Relaxed point defects in SnGe9 (I-4)

Each is one defect in a periodic cell, named by the atoms that it adds and removes. Nearby atoms may have rearranged, and its site needn't be the most stable one. Unless it was free, the lattice is the bulk crystal's, which may come from another functional.

One interstitial Ge atom (Ge46Sn5, charge +1, atomic moments summing to 0.5 μB), loosely relaxed in r2SCAN+rVV10:
51
Lattice="0 9.0774 -5.7462 9.0774 0 -5.7462 -4.5387 -4.5387 -8.6193" pbc="T T T"
Sn 4.539 4.515 -20.007
Ge 1.789 3.634 -17.246
Ge 3.587 2.638 -15.911
Ge 0.022 4.541 -15.792
Ge 2.755 0.919 -14.388
Ge -0.896 2.775 -14.367
Sn 4.531 4.536 -14.385
Ge 0.964 1.914 -13.042
Ge 4.504 0.013 -12.927
Ge 6.397 3.549 -12.856
Ge 2.634 5.479 -12.872
Ge 2.594 -3.567 -12.831
Ge -2.609 3.551 -12.811
Ge 3.737 7.261 -11.602
Ge 3.608 -1.762 -11.501
Sn 0.005 0.046 -11.504
Ge -3.629 1.77 -11.478
Ge 5.342 1.806 -11.503
Ge 1.742 3.661 -11.516
Ge -1.812 5.46 -11.5
Ge 7.255 5.306 -11.394
Ge 5.451 -2.65 -10.18
Ge 3.521 2.679 -10.164
Ge -3.527 -2.586 -10.061
Ge -0.034 4.548 -10.068
Ge 5.491 6.423 -10.127
Ge 1.879 -0.94 -9.982
Ge -1.878 0.987 -9.967
Ge 7.127 0.951 -10.024
Ge 2.729 0.934 -8.653
Ge 0.91 -2.738 -8.63
Ge 6.272 -0.942 -8.62
Ge -2.72 -0.804 -8.566
Ge 8.169 2.746 -8.588
Ge -0.916 2.782 -8.614
Sn 4.517 4.53 -8.626
Ge 0.942 6.3 -8.617
Ge -0.959 -1.916 -7.285
Ge 0.948 1.922 -7.3
Ge 4.515 0.054 -7.22
Ge -1.064 7.047 -7.168
Ge 6.413 3.594 -7.103
Ge 2.665 5.499 -7.071
Sn 0.022 -0.003 -5.815
Ge 5.436 1.803 -5.758
Ge 1.786 3.63 -5.761
Ge 3.609 2.696 -4.418
Ge 2.057 -0.958 -4.312
Ge 0.045 4.498 -4.282
Ge 2.835 0.961 -2.88
Ge 0.095 -0.17 -2.802

One interstitial Ge atom (Ge46Sn5, charge -1, atomic moments summing to 0.5 μB), loosely relaxed in r2SCAN+rVV10:
51
Lattice="0 9.0774 -5.7462 9.0774 0 -5.7462 -4.5387 -4.5387 -8.6193" pbc="T T T"
Ge 1.742 3.595 -17.269
Ge 3.574 2.638 -15.939
Ge 5.518 6.366 -15.879
Ge -0.03 4.502 -15.817
Ge 2.673 0.916 -14.439
Ge -1.024 2.789 -14.377
Sn 4.578 4.473 -14.34
Ge 5.219 1.044 -13.841
Ge 0.859 1.924 -13.097
Ge 2.581 -3.634 -12.853
Ge -2.716 3.579 -12.825
Ge 6.537 3.625 -12.802
Ge 2.681 5.424 -12.817
Ge 3.348 0.399 -11.989
Sn 0.162 -0.054 -11.546
Ge -3.572 1.737 -11.451
Ge 1.771 3.581 -11.496
Ge -1.779 5.389 -11.462
Ge 7.367 5.523 -11.493
Ge 3.66 7.251 -11.496
Ge 3.603 -1.937 -11.433
Ge 5.562 1.826 -11.429
Ge -3.557 -2.671 -10.159
Ge 3.553 2.534 -10.156
Ge 5.502 6.388 -10.154
Ge 0.028 4.51 -10.05
Ge -1.729 0.874 -10.039
Ge 1.867 -1.158 -9.861
Ge 7.248 0.903 -9.941
Ge -2.648 -0.976 -8.653
Ge 6.332 -0.939 -8.631
Ge 2.74 0.797 -8.611
Ge -0.86 2.725 -8.627
Ge 8.199 2.749 -8.62
Sn 4.52 4.504 -8.647
Ge 0.932 6.306 -8.629
Ge 0.873 -2.897 -8.517
Ge 0.977 1.861 -7.267
Ge -0.91 7.212 -7.296
Ge -0.944 -1.977 -7.226
Ge 4.553 -0.047 -7.184
Ge 6.425 3.546 -7.126
Ge 2.648 5.476 -7.1
Sn 0.031 -0.042 -5.759
Sn 9.048 0.023 -5.75
Ge 5.429 1.764 -5.768
Ge 1.789 3.622 -5.759
Ge 3.593 2.642 -4.424
Ge 0.024 4.543 -4.305
Ge 1.932 -0.982 -4.237
Ge 2.766 0.902 -2.911

One interstitial Ge atom (Ge46Sn5, charge -3, atomic moments summing to 0.5 μB), loosely relaxed in r2SCAN+rVV10:
51
Lattice="0 9.0774 -5.7462 9.0774 0 -5.7462 -4.5387 -4.5387 -8.6193" pbc="T T T"
Ge 1.715 3.653 -17.168
Ge 5.383 6.315 -15.82
Ge 3.511 2.829 -15.689
Ge -0.106 4.476 -15.707
Ge -1.047 2.54 -14.358
Ge 2.707 0.953 -14.335
Sn 4.819 4.415 -14.042
Ge 4.507 -0.02 -12.952
Ge 0.902 1.927 -12.97
Ge -2.687 3.619 -12.851
Ge 2.7 5.488 -12.9
Ge 2.586 -3.608 -12.823
Ge -1.924 5.57 -11.623
Ge 3.623 -1.814 -11.495
Sn 0.024 -0.026 -11.454
Ge 5.548 1.697 -11.54
Ge 1.806 3.674 -11.522
Ge -3.78 2.007 -11.355
Ge 7.264 5.433 -11.435
Ge 3.512 7.285 -11.436
Ge 3.728 2.673 -10.296
Ge -0.136 4.622 -10.293
Ge -3.648 -2.65 -10.158
Ge -1.99 0.961 -10.078
Ge 5.439 6.479 -10.14
Ge 1.924 -0.977 -9.958
Ge 7.03 0.782 -9.813
Ge -0.904 2.773 -8.91
Ge 2.944 0.891 -8.789
Ge -2.808 -0.871 -8.69
Ge 8.141 2.752 -8.658
Ge 0.776 6.208 -8.664
Ge 0.909 -2.771 -8.615
Sn 4.582 4.53 -8.647
Ge 6.181 -1.038 -8.506
Ge 1.254 2.34 -7.911
Ge 2.205 4.564 -7.626
Ge -0.983 -1.831 -7.362
Ge -1.011 7.12 -7.252
Ge 4.471 -0.026 -7.099
Ge 6.429 3.578 -7.054
Ge -1.76 3.167 -6.651
Sn 9.015 -0.018 -5.756
Ge 5.382 1.796 -5.708
Sn -0.121 -0.13 -5.576
Ge 0.493 2.368 -5.627
Ge 2.258 4.699 -5.24
Ge 3.497 2.672 -4.392
Ge -0.027 4.748 -4.15
Ge 1.836 -1.028 -4.114
Ge 2.713 0.898 -2.839

One interstitial Ge atom (Ge91Sn10, charge +2), relaxed in r2SCAN+rVV10:
101
Lattice="-9.0774 -9.0774 -5.7462 -13.6161 4.5387 -2.8731 9.0774 0 -11.4924" pbc="T T T"
Ge -3.629 -7.291 -17.221
Ge -7.294 -5.461 -17.236
Ge -10.86 -3.65 -17.243
Ge -5.497 -6.439 -15.891
Ge -12.67 -2.678 -15.908
Ge -3.563 -2.668 -15.877
Ge -9.095 -4.575 -15.809
Ge -7.097 -1.005 -15.788
Ge -1.881 -8.1 -15.711
Sn -4.534 -4.557 -14.359
Ge -8.142 -2.828 -14.354
Ge 0.827 -2.71 -14.449
Ge -11.879 -0.934 -14.366
Ge -2.763 -0.909 -14.37
Ge -9.077 -0.022 -14.352
Ge -6.272 0.932 -14.36
Sn -4.532 4.532 -14.351
Ge -9.986 -6.341 -14.345
Ge -0.909 -6.309 -14.349
Sn -13.609 -4.546 -14.337
Ge -8.123 -7.191 -13.013
Ge -0.974 -1.887 -13.011
Ge 0.953 1.888 -13.019
Ge 2.56 -3.545 -12.926
Ge -10.067 -1.995 -12.923
Ge -4.528 -0.015 -12.903
Ge -8.08 1.983 -12.926
Ge -11.726 -5.522 -12.829
Ge -2.645 -5.498 -12.826
Ge -15.513 -3.59 -12.828
Ge -6.407 -3.605 -12.804
Ge -2.642 3.57 -12.837
Ge -3.628 -7.286 -11.463
Ge -16.374 -5.454 -11.495
Ge -7.292 -5.466 -11.482
Ge -1.783 -3.636 -11.498
Ge -14.525 -1.794 -11.481
Ge -5.431 -1.796 -11.472
Ge 3.615 -1.735 -11.487
Sn -0.002 0.001 -11.489
Ge -3.62 1.778 -11.48
Ge -10.895 -3.733 -11.389
Sn -9.066 -0.007 -11.359
Ge -7.246 3.721 -11.398
Ge -14.573 -6.44 -10.162
Ge -5.491 -6.433 -10.132
Ge -18.153 -4.55 -10.055
Ge -3.571 -2.655 -10.137
Ge -12.685 -2.646 -10.119
Ge -5.464 2.631 -10.121
Ge -9.052 -4.568 -10.014
Ge -0.019 -4.532 -10.035
Ge -1.895 0.942 -9.956
Ge -7.133 -0.984 -9.915
Ge 1.875 -0.948 -9.945
Ge -11.008 0.978 -9.928
Ge -6.314 -8.173 -8.613
Ge -9.986 -6.343 -8.592
Sn -13.62 -4.567 -8.62
Sn -4.534 -4.542 -8.61
Ge -17.235 -2.771 -8.627
Ge -8.158 -2.777 -8.584
Ge 0.903 -2.757 -8.609
Ge -11.822 -0.918 -8.614
Ge -2.757 -0.916 -8.618
Ge -6.313 0.914 -8.598
Ge 2.759 0.911 -8.615
Ge -9.985 2.767 -8.595
Ge -8.122 -7.203 -7.274
Ge -19.127 -1.948 -7.312
Ge -10.023 -1.894 -7.269
Ge -0.951 -1.884 -7.274
Ge -8.127 1.896 -7.276
Ge -13.599 0.018 -7.194
Ge -4.532 -0.006 -7.178
Ge -11.724 -5.496 -7.091
Ge -2.641 -5.493 -7.089
Ge -15.518 -3.616 -7.103
Ge -6.422 -3.601 -7.071
Ge 4.521 0.025 -7.148
Ge -7.301 -5.466 -5.755
Ge -10.86 -3.635 -5.759
Ge -1.766 -3.632 -5.764
Ge -14.432 -1.835 -5.817
Ge -5.447 -1.785 -5.744
Sn -9.081 0.008 -5.75
Sn 0.005 -0.004 -5.735
Ge -12.694 1.778 -5.73
Ge -3.635 1.76 -5.732
Ge -3.559 -2.608 -4.435
Ge -14.562 2.666 -4.418
Ge -9.085 -4.558 -4.327
Ge -7.174 -0.925 -4.236
Ge 1.893 -0.949 -4.204
Ge -10.968 0.951 -4.206
Ge -1.89 0.956 -4.219
Sn -4.541 -4.546 -2.995
Ge -2.749 -0.902 -2.879
Ge -6.318 0.917 -2.873
Ge -9.979 2.753 -2.862
Ge -4.522 0.022 -1.451
